Relaxed structures: SrZnBiSb

Films of SrZnBiSb with (100) faces were cut to different thicknesses. Each has the bulk's composition, and bare surfaces. Indices refer to the conventional cell of the ordered crystal (I4/mmm). The in-plane lattice was held at the bulk's, and all atoms relaxed.

SrZnBiSb (I4/mmm), relaxed in PBEsol:
{"group": "I4/mmm", "cell": {"a": 4.479, "c": 22.041}, "sites": [["Bi", "4c", 0, 0.5, 0], ["Sb", "4e", 0, 0, 0.3236], ["Sr", "4e", 0, 0, 0.1238], ["Zn", "4d", 0, 0.5, 0.25]]}

The (100) surface of SrZnBiSb (I4/mmm), 4.5 Å film, relaxed in r2SCAN:
16
Lattice="22.8609 0 0 0 4.5096 0 0 0 15.2396" pbc="T T F"
Bi 0 0 3.757
Sr 2.76 0 5.609
Sr 20.101 0 5.609
Sb 5.224 2.255 5.646
Sb 17.637 2.255 5.646
Bi 0 2.255 5.903
Zn 5.923 0 6.907
Zn 16.938 0 6.907
Zn 5.508 2.255 8.332
Zn 17.353 2.255 8.332
Bi 11.43 0 9.336
Sb 6.207 0 9.594
Sb 16.654 0 9.594
Sr 8.67 2.255 9.63
Sr 14.191 2.255 9.63
Bi 11.43 2.255 11.482

The (100) surface of SrZnBiSb (I4/mmm), 4.5 Å film, relaxed in PBEsol:
16
Lattice="22.0408 0 0 0 4.4793 0 0 0 15.2396" pbc="T T F"
Bi 0 0 4.047
Sb 5.193 2.24 5.616
Sb 16.848 2.24 5.616
Sr 2.748 0 5.85
Sr 19.293 0 5.85
Bi 0 2.24 6.178
Zn 5.864 0 6.936
Zn 16.177 0 6.936
Zn 5.156 2.24 8.304
Zn 16.885 2.24 8.304
Bi 11.02 0 9.062
Sr 8.272 2.24 9.39
Sr 13.768 2.24 9.39
Sb 5.828 0 9.623
Sb 16.213 0 9.623
Bi 11.02 2.24 11.193

The (100) surface of SrZnBiSb (I4/mmm), 6.7 Å film, relaxed in r2SCAN:
24
Lattice="22.8609 0 0 0 4.5096 0 0 0 17.4792" pbc="T T F"
Bi 11.43 0 6.316
Sb 4.596 2.255 6.271
Sb 18.265 2.255 6.271
Bi 0 0 6.56
Sr 8.799 2.255 6.572
Sr 14.062 2.255 6.572
Zn 5.784 0 6.884
Zn 17.077 0 6.884
Sr 2.893 0 8.74
Sb 7.739 0 8.74
Sb 15.121 0 8.74
Sr 19.968 0 8.74
Bi 0 2.255 8.74
Zn 5.759 2.255 8.74
Bi 11.43 2.255 8.74
Zn 17.102 2.255 8.74
Zn 5.784 0 10.595
Zn 17.077 0 10.595
Bi 0 0 10.919
Sr 8.799 2.255 10.907
Sr 14.062 2.255 10.907
Bi 11.43 0 11.163
Sb 4.596 2.255 11.208
Sb 18.265 2.255 11.208

The (100) surface of SrZnBiSb (I4/mmm), 6.7 Å film, relaxed in PBEsol:
24
Lattice="22.0408 0 0 0 4.4793 0 0 0 17.4792" pbc="T T F"
Bi 11.02 0 6.347
Sb 4.506 2.24 6.268
Sb 17.535 2.24 6.268
Sr 8.335 2.24 6.511
Sr 13.706 2.24 6.511
Bi 0 0 6.595
Zn 5.683 0 6.902
Zn 16.358 0 6.902
Sr 2.919 0 8.74
Sb 7.643 0 8.74
Sb 14.398 0 8.74
Sr 19.121 0 8.74
Bi 0 2.24 8.74
Zn 5.724 2.24 8.74
Bi 11.02 2.24 8.74
Zn 16.317 2.24 8.74
Zn 5.683 0 10.577
Zn 16.358 0 10.577
Bi 0 0 10.884
Sr 8.335 2.24 10.968
Sr 13.706 2.24 10.968
Bi 11.02 0 11.132
Sb 4.506 2.24 11.211
Sb 17.535 2.24 11.211

The (100) surface of SrZnBiSb (I4/mmm), 9.0 Å film, relaxed in r2SCAN:
32
Lattice="22.8609 0 0 0 4.5096 0 0 0 19.7188" pbc="T T F"
Bi 0 0 5.943
Sb 5.178 2.255 6.268
Sb 17.683 2.255 6.268
Bi 11.43 0 6.832
Sr 8.682 2.255 7.025
Sr 14.179 2.255 7.025
Zn 6.108 0 7.201
Zn 16.752 0 7.201
Sr 2.812 0 7.986
Sr 20.049 0 7.986
Bi 0 2.255 7.99
Zn 5.997 2.255 8.971
Bi 11.43 2.255 9.003
Zn 16.864 2.255 8.971
Sb 7.727 0 9.339
Sb 15.134 0 9.339
Sb 3.704 2.255 10.38
Sb 19.157 2.255 10.38
Bi 0 0 10.716
Zn 5.433 0 10.748
Zn 17.427 0 10.748
Bi 11.43 0 11.729
Sr 8.619 2.255 11.733
Sr 14.242 2.255 11.733
Zn 5.322 2.255 12.518
Zn 17.539 2.255 12.518
Sr 2.748 0 12.694
Sr 20.113 0 12.694
Bi 0 2.255 12.887
Sb 6.253 0 13.451
Sb 16.608 0 13.451
Bi 11.43 2.255 13.775

The (100) surface of SrZnBiSb (I4/mmm), 9.0 Å film, relaxed in PBEsol:
32
Lattice="22.0408 0 0 0 4.4793 0 0 0 19.7188" pbc="T T F"
Bi 0 0 5.999
Sb 4.957 2.24 6.314
Sb 17.084 2.24 6.314
Bi 11.02 0 6.982
Sr 8.382 2.24 6.993
Sr 13.659 2.24 6.993
Zn 5.919 0 7.247
Zn 16.121 0 7.247
Sr 2.77 0 8.036
Sr 19.271 0 8.036
Bi 0 2.24 8.008
Zn 5.795 2.24 9.023
Zn 16.245 2.24 9.023
Bi 11.02 2.24 9.129
Sb 7.568 0 9.331
Sb 14.473 0 9.331
Sb 3.452 2.24 10.387
Sb 18.588 2.24 10.387
Bi 0 0 10.589
Zn 5.225 0 10.695
Zn 16.816 0 10.695
Bi 11.02 0 11.711
Sr 8.251 2.24 11.683
Sr 13.79 2.24 11.683
Zn 5.101 2.24 12.472
Zn 16.94 2.24 12.472
Sr 2.639 0 12.726
Sr 19.402 0 12.726
Bi 0 2.24 12.737
Sb 6.064 0 13.404
Sb 15.977 0 13.404
Bi 11.02 2.24 13.72

The (100) surface of SrZnBiSb (I4/mmm), 11.2 Å film, relaxed in r2SCAN:
40
Lattice="22.8609 0 0 0 4.5096 0 0 0 21.9584" pbc="T T F"
Bi 11.43 0 6.134
Sb 4.565 2.255 6.322
Sb 18.296 2.255 6.322
Bi 0 0 6.498
Sr 8.695 2.255 6.641
Sr 14.165 2.255 6.641
Zn 5.767 0 6.885
Zn 17.094 0 6.885
Sr 2.842 0 8.598
Sr 20.019 0 8.598
Bi 0 2.255 8.585
Bi 11.43 2.255 8.558
Zn 5.802 2.255 8.781
Zn 17.059 2.255 8.781
Sb 7.545 0 8.878
Sb 15.316 0 8.878
Bi 0 0 10.979
Zn 5.724 0 10.979
Bi 11.43 0 10.979
Zn 17.137 0 10.979
Sb 4.122 2.255 10.979
Sr 8.868 2.255 10.979
Sr 13.992 2.255 10.979
Sb 18.739 2.255 10.979
Sb 7.545 0 13.08
Sb 15.316 0 13.08
Zn 5.802 2.255 13.177
Zn 17.059 2.255 13.177
Sr 2.842 0 13.36
Sr 20.019 0 13.36
Bi 0 2.255 13.373
Bi 11.43 2.255 13.4
Zn 5.767 0 15.073
Zn 17.094 0 15.073
Sr 8.695 2.255 15.317
Sr 14.165 2.255 15.317
Bi 0 0 15.46
Sb 4.565 2.255 15.636
Sb 18.296 2.255 15.636
Bi 11.43 0 15.825

The (100) surface of SrZnBiSb (I4/mmm), 11.2 Å film, relaxed in PBEsol:
40
Lattice="22.0408 0 0 0 4.4793 0 0 0 21.9584" pbc="T T F"
Bi 11.02 0 6.219
Sb 4.398 2.24 6.328
Sb 17.643 2.24 6.328
Bi 0 0 6.466
Sr 8.299 2.24 6.624
Sr 13.742 2.24 6.624
Zn 5.597 0 6.898
Zn 16.444 0 6.898
Sr 2.783 0 8.617
Sr 19.258 0 8.617
Bi 0 2.24 8.591
Bi 11.02 2.24 8.584
Zn 5.603 2.24 8.815
Zn 16.437 2.24 8.815
Sb 7.357 0 8.893
Sb 14.684 0 8.893
Bi 0 0 10.979
Zn 5.511 0 10.979
Bi 11.02 0 10.979
Zn 16.53 0 10.979
Sb 3.894 2.24 10.979
Sr 8.478 2.24 10.979
Sr 13.562 2.24 10.979
Sb 18.147 2.24 10.979
Sb 7.357 0 13.065
Sb 14.684 0 13.065
Zn 5.603 2.24 13.144
Zn 16.437 2.24 13.144
Sr 2.783 0 13.342
Sr 19.258 0 13.342
Bi 0 2.24 13.367
Bi 11.02 2.24 13.374
Zn 5.597 0 15.06
Zn 16.444 0 15.06
Sr 8.299 2.24 15.335
Sr 13.742 2.24 15.335
Bi 0 0 15.492
Sb 4.398 2.24 15.63
Sb 17.643 2.24 15.63
Bi 11.02 0 15.739
